Relaxed point defects in Lu2Pt (Pnma)

Each is one defect in a periodic cell, named by the atoms that it adds and removes. Nearby atoms may have rearranged, and its site needn't be the most stable one. Unless it was free, the lattice is the bulk crystal's, which may come from another functional.

One interstitial H atom (HLu16Pt8), relaxed in r2SCAN with the lattice free:
25
Lattice="6.9567 4.6612 0.0234 -13.9134 0 -0.0468 -6.9281 -9.3225 8.5389" pbc="T T T"
Lu -7.974 1.16 0.608
Lu -0.979 1.16 0.643
Pt -5.175 1.16 0.804
Pt 1.811 1.16 0.958
Lu -10.332 -1.208 1.419
Lu -3.376 -1.133 1.442
Lu -6.849 -1.169 2.79
Lu 0.108 -1.172 2.813
Pt -15.581 -3.501 3.362
Pt -8.626 -3.501 3.394
Lu -11.413 -3.501 3.581
Lu -4.447 -3.501 3.593
Lu -9.411 -1.172 4.912
Lu -2.454 -1.17 4.936
Pt -5.254 -1.168 5.066
Pt 1.703 -1.173 5.089
Lu -13.984 -3.501 5.637
Lu -7.019 -3.501 5.685
Lu -10.527 -3.501 7.09
Lu -3.52 -3.501 7.12
H -5.956 -8.163 7.629
Pt -15.693 -5.837 7.671
Pt -8.736 -5.827 7.694
Lu -12.874 -5.846 7.834
Lu -5.917 -5.818 7.857
